Relaxed crystal structures

AgIn5Se8 (F-43m), relaxed in r2SCAN+rVV10:
{"group": "F-43m", "cell": {"a": 11.357}, "sites": [["Ag", "4a", 0, 0, 0], ["In", "4c", 0.25, 0.25, 0.25], ["In", "16e", 0.6313, 0.6313, 0.6313], ["Se", "16e", 0.3842, 0.3842, 0.3842], ["Se", "16e", 0.8686, 0.8686, 0.8686]]}

LiIn5Se8 (F-43m), relaxed in r2SCAN+rVV10:
{"group": "F-43m", "cell": {"a": 11.287}, "sites": [["Li", "4a", 0, 0, 0], ["In", "4c", 0.25, 0.25, 0.25], ["In", "16e", 0.6322, 0.6322, 0.6322], ["Se", "16e", 0.3844, 0.3844, 0.3844], ["Se", "16e", 0.8708, 0.8708, 0.8708]]}

MgIn10Se16 (P-4m2), relaxed in r2SCAN+rVV10:
{"group": "P-4m2", "cell": {"a": 7.964, "c": 11.272}, "sites": [["Mg", "1a", 0, 0, 0], ["In", "2g", 0, 0.5, 0.2539], ["In", "4j", 0.2742, 0, 0.3743], ["In", "4k", 0.7545, 0.5, 0.8608], ["Se", "4j", 0.2271, 0, 0.6181], ["Se", "4k", 0.7352, 0.5, 0.1131], ["Se", "4j", 0.2619, 0, 0.1306], ["Se", "4k", 0.7505, 0.5, 0.6251]]}

In2Se3 (Fddd), relaxed in r2SCAN+rVV10:
{"group": "Fddd", "origin": 1, "cell": {"a": 11.21, "b": 7.811, "c": 23.649}, "sites": [["In", "16g", 0, 0, 0.0765], ["In", "16g", 0, 0, 0.247], ["Se", "16f", 0, 0.2582, 0], ["Se", "32h", 0.2394, 0.0001, 0.0816]]}

LiIn5Se8 (P4332), relaxed in r2SCAN+rVV10:
{"group": "P4_332", "cell": {"a": 11.273}, "sites": [["Li", "4b", 0.625, 0.625, 0.625], ["In", "12d", 0.125, 0.3655, 0.8845], ["In", "8c", 0.9965, 0.9965, 0.9965], ["Se", "8c", 0.3879, 0.3879, 0.3879], ["Se", "24e", 0.1236, 0.1125, 0.3821]]}

LiIn5Se8 (Pmma), relaxed in r2SCAN+rVV10:
{"group": "Pmma", "cell": {"a": 7.973, "b": 8.007, "c": 11.341}, "sites": [["Li", "2e", 0.25, 0, 0.1214], ["In", "2f", 0.25, 0.5, 0.3723], ["In", "2c", 0, 0, 0.5], ["In", "2b", 0, 0.5, 0], ["In", "4k", 0.25, 0.2348, 0.7591], ["Se", "4i", 0.5086, 0, 0.2617], ["Se", "4k", 0.25, 0.2657, 0.9938], ["Se", "4k", 0.25, 0.2387, 0.5098], ["Se", "4j", 0.5193, 0.5, 0.2449]]}

LiIn5Se8 (P-42m), relaxed in r2SCAN+rVV10:
{"group": "P-42m", "cell": {"a": 5.787, "c": 11.709}, "sites": [["Li", "1a", 0, 0, 0], ["In", "1b", 0.5, 0.5, 0.5], ["In", "4m", 0, 0.5, 0.2427], ["Se", "4n", 0.2655, 0.2655, 0.113], ["Se", "4n", 0.2262, 0.2262, 0.6134]]}

AgIn5Se8 (Pmma), relaxed in r2SCAN+rVV10:
{"group": "Pmma", "cell": {"a": 8.012, "b": 8.034, "c": 11.389}, "sites": [["Ag", "2e", 0.25, 0, 0.1211], ["In", "2f", 0.25, 0.5, 0.3722], ["In", "2c", 0, 0, 0.5], ["In", "2b", 0, 0.5, 0], ["In", "4k", 0.25, 0.2375, 0.7556], ["Se", "4i", 0.5122, 0, 0.2635], ["Se", "4k", 0.25, 0.2685, 0.9902], ["Se", "4k", 0.25, 0.2384, 0.5083], ["Se", "4j", 0.518, 0.5, 0.2449]]}
